Relaxed structures: C2/m In2Ge2O7(010) on P-3m1 BaMg2Bi2(0001)

2 cells of In2Ge2O7(010) on 3 of BaMg2Bi2(0001), with [001] along [11-20]; the film is strained by −0.8% and −4.2% in the plane and +3.3% along its normal. The learned potential PET-MAD placed the film on the substrate, for up to three pairs of terminations. DFT then relaxed up to 6 Å on each side of the interface, with the rest of the substrate held and the rest of the film rigid, and the same atoms of each slab alone.

The interface (9 Ba, 18 Bi, 20 Ge, 20 In, 18 Mg and 70 O atoms), relaxed in r2SCAN+rVV10:
155
Lattice="4.8605 0 0 -2.4302 12.6279 0 0 0 60.48" pbc="T T F"
Mg 2.427 1.406 7.459
Mg -0.003 5.615 7.459
Mg 2.427 9.824 7.459
Bi -0.001 2.807 8.012
Bi 2.43 7.017 8.012
Bi -0.001 11.226 8.012
Ba 0.003 0.004 10.312
Ba 2.433 4.213 10.312
Ba 0.003 8.422 10.312
Bi 2.43 1.403 12.515
Bi 0 5.612 12.515
Bi 2.43 9.822 12.515
Mg 0 2.806 13.447
Mg 2.43 7.016 13.447
Mg 0 11.225 13.447
Mg 2.43 1.403 15.462
Mg 0 5.612 15.462
Mg 2.43 9.822 15.462
Bi 0 2.806 16.393
Bi 2.43 7.016 16.393
Bi 0 11.225 16.393
Ba 0 0 18.578
Ba 2.43 4.209 18.578
Ba 0 8.419 18.578
Bi 2.43 1.403 20.763
Bi 0 5.612 20.763
Bi 2.43 9.822 20.763
Mg 0 2.806 21.695
Mg 2.43 7.016 21.695
Mg 0 11.225 21.695
Mg 2.43 1.403 23.71
Mg 0 5.612 23.71
Mg 2.43 9.822 23.71
Bi 0 2.806 24.641
Bi 2.43 7.016 24.641
Bi 0 11.225 24.641
Ba 0.05 0.035 26.767
Ba 2.391 4.271 26.836
Ba 0.004 8.296 26.904
Bi 2.427 9.917 28.874
Bi 2.616 1.452 28.952
Bi -0.131 5.533 29.042
Mg -0.029 11.338 29.901
Mg 0.411 2.878 30.126
Mg 2.254 5.62 30.689
In 1.735 8.974 31.413
O -0.015 1.418 31.666
In 2.898 2.286 31.664
O 1.486 3.985 31.709
O 0.316 10.729 31.694
O 2.836 7.1 31.785
O 0.25 6.059 33.053
Ge -0.95 7.365 33.146
O 0.424 8.542 33.117
Ge 0.485 0.801 33.238
O 3.952 3.468 33.221
Ge 0.572 4.381 33.201
O 2.962 9.265 33.186
Ge -0.57 10.48 33.174
O -1.84 11.717 33.179
O 2.082 1.499 33.392
O 4.466 1.047 34.739
O 1.504 4.189 34.677
O 3.116 7.221 34.714
O 0.325 10.626 34.683
In 1.688 8.915 34.919
In 2.992 2.618 34.974
In 1.158 12.102 35.947
In 2.305 5.747 35.958
O 3.683 4.138 36.215
O 0.968 7.41 36.195
O 2.455 10.41 36.211
O 2.261 1.117 36.251
Ge 1.289 1.073 37.71
O 0.522 2.611 37.71
Ge -0.261 4.14 37.709
O 1.109 5.245 37.709
O 3.555 6.294 37.711
Ge 0.074 7.387 37.71
O -0.693 8.925 37.71
Ge -1.476 10.454 37.709
O -0.106 11.559 37.709
O 2.34 12.608 37.711
O 2.197 1.102 39.218
O 3.688 4.115 39.214
O 0.982 7.416 39.218
O 2.473 10.429 39.214
In 2.335 5.765 39.461
In 1.12 12.079 39.461
In 2.944 2.608 40.507
In 1.729 8.922 40.507
O 4.297 0.956 40.753
O 1.591 4.258 40.752
O 3.082 7.27 40.753
O 0.376 10.572 40.752
Ge 0.347 0.983 42.258
O 1.717 2.088 42.257
O 4.162 3.137 42.26
Ge 0.682 4.23 42.258
O -0.085 5.768 42.258
Ge -0.869 7.297 42.258
O 0.502 8.402 42.257
O 2.947 9.451 42.26
Ge -0.533 10.544 42.258
O -1.3 12.082 42.258
O 4.296 0.958 43.763
O 1.589 4.259 43.766
O 3.081 7.272 43.763
O 0.374 10.573 43.766
In 2.942 2.608 44.01
In 1.727 8.922 44.01
In 2.337 5.765 45.055
In 1.121 12.079 45.055
O 2.199 1.101 45.3
O 3.689 4.113 45.301
O 0.983 7.415 45.3
O 2.474 10.427 45.301
Ge 1.289 1.073 46.807
O 0.522 2.611 46.807
Ge -0.261 4.14 46.807
O 1.109 5.245 46.806
O 3.555 6.294 46.808
Ge 0.074 7.387 46.807
O -0.693 8.925 46.807
Ge -1.476 10.454 46.807
O -0.106 11.559 46.806
O 2.34 12.608 46.808
O 2.222 1.105 48.293
O 3.661 4.108 48.288
O 1.007 7.419 48.293
O 2.446 10.421 48.288
In 2.335 5.765 48.571
In 1.12 12.079 48.571
In 2.942 2.608 49.573
In 1.727 8.922 49.573
O 4.265 0.864 49.966
O 1.617 4.348 49.96
O 3.05 7.178 49.966
O 0.402 10.662 49.96
O 1.704 1.97 51.207
O 4.162 3.273 51.207
O 0.489 8.284 51.207
O 2.947 9.587 51.207
Ge 0.315 0.917 51.475
Ge 0.715 4.29 51.474
Ge -0.9 7.231 51.475
Ge -0.5 10.604 51.474
O -0.073 5.773 51.879
O -1.288 12.087 51.879
In 2.942 2.608 52.814
In 1.726 8.922 52.814
O 4.323 1.19 52.997
O 1.558 4.022 53.005
O 3.108 7.505 52.997
O 0.343 10.336 53.005

The strained slab of C2/m In2Ge2O7(010) alone (20 Ge, 20 In and 70 O atoms), relaxed in r2SCAN+rVV10:
110
Lattice="4.8605 0 0 -2.4302 12.6279 0 0 0 34.56" pbc="T T F"
O 1.55 3.955 6.524
O 0.334 10.268 6.523
O 4.338 1.124 6.6
O 3.123 7.437 6.6
In 2.938 2.535 6.748
In 1.723 8.849 6.748
O 0.196 5.846 7.739
O -1.02 12.159 7.738
Ge 0.36 0.842 8.096
Ge 0.745 4.223 8.084
Ge -0.856 7.156 8.096
Ge -0.471 10.536 8.084
O 4.069 3.387 8.32
O 2.854 9.7 8.32
O 1.629 2.052 8.367
O 0.414 8.366 8.367
O 4.264 0.842 9.572
O 1.584 4.313 9.641
O 3.049 7.156 9.572
O 0.369 10.627 9.641
In 2.953 2.61 9.982
In 1.737 8.924 9.982
In 2.333 5.75 10.98
In 1.118 12.064 10.98
O 2.235 1.105 11.259
O 3.672 4.102 11.268
O 1.02 7.419 11.259
O 2.457 10.416 11.268
Ge 1.3 1.067 12.746
O 0.533 2.606 12.746
Ge -0.25 4.135 12.746
O 1.12 5.24 12.745
O 3.565 6.289 12.747
Ge 0.085 7.381 12.746
O -0.682 8.92 12.746
Ge -1.465 10.449 12.746
O -0.095 11.554 12.745
O 2.35 12.603 12.747
O 2.207 1.097 14.254
O 3.699 4.11 14.251
O 0.992 7.411 14.254
O 2.484 10.424 14.251
In 2.345 5.76 14.498
In 1.13 12.074 14.498
In 2.955 2.603 15.543
In 1.74 8.917 15.543
O 4.308 0.951 15.789
O 1.602 4.253 15.788
O 3.092 7.265 15.789
O 0.386 10.567 15.788
Ge 0.357 0.978 17.295
O 1.728 2.083 17.294
O 4.173 3.132 17.296
Ge 0.693 4.224 17.295
O -0.075 5.763 17.295
Ge -0.858 7.292 17.295
O 0.513 8.397 17.294
O 2.958 9.446 17.296
Ge -0.523 10.539 17.295
O -1.29 12.077 17.295
O 4.307 0.953 18.8
O 1.6 4.254 18.803
O 3.092 7.267 18.8
O 0.385 10.568 18.803
In 2.953 2.603 19.046
In 1.738 8.917 19.046
In 2.347 5.76 20.092
In 1.132 12.074 20.092
O 2.209 1.096 20.337
O 3.7 4.108 20.338
O 0.994 7.41 20.337
O 2.485 10.422 20.338
Ge 1.3 1.067 21.844
O 0.533 2.606 21.844
Ge -0.25 4.135 21.843
O 1.12 5.24 21.843
O 3.565 6.289 21.845
Ge 0.085 7.381 21.844
O -0.682 8.92 21.844
Ge -1.465 10.449 21.843
O -0.095 11.554 21.843
O 2.35 12.603 21.845
O 2.232 1.1 23.33
O 3.671 4.102 23.325
O 1.017 7.414 23.33
O 2.456 10.416 23.325
In 2.346 5.76 23.608
In 1.13 12.074 23.608
In 2.953 2.603 24.609
In 1.738 8.917 24.609
O 4.276 0.859 25.002
O 1.628 4.343 24.996
O 3.061 7.173 25.002
O 0.413 10.657 24.996
O 1.715 1.965 26.243
O 4.173 3.268 26.243
O 0.5 8.279 26.243
O 2.957 9.582 26.243
Ge 0.326 0.912 26.511
Ge 0.725 4.285 26.511
Ge -0.89 7.226 26.511
Ge -0.49 10.599 26.511
O -0.062 5.767 26.915
O -1.278 12.081 26.915
In 2.952 2.603 27.851
In 1.737 8.916 27.851
O 4.334 1.185 28.033
O 1.569 4.017 28.041
O 3.118 7.499 28.033
O 0.354 10.331 28.041
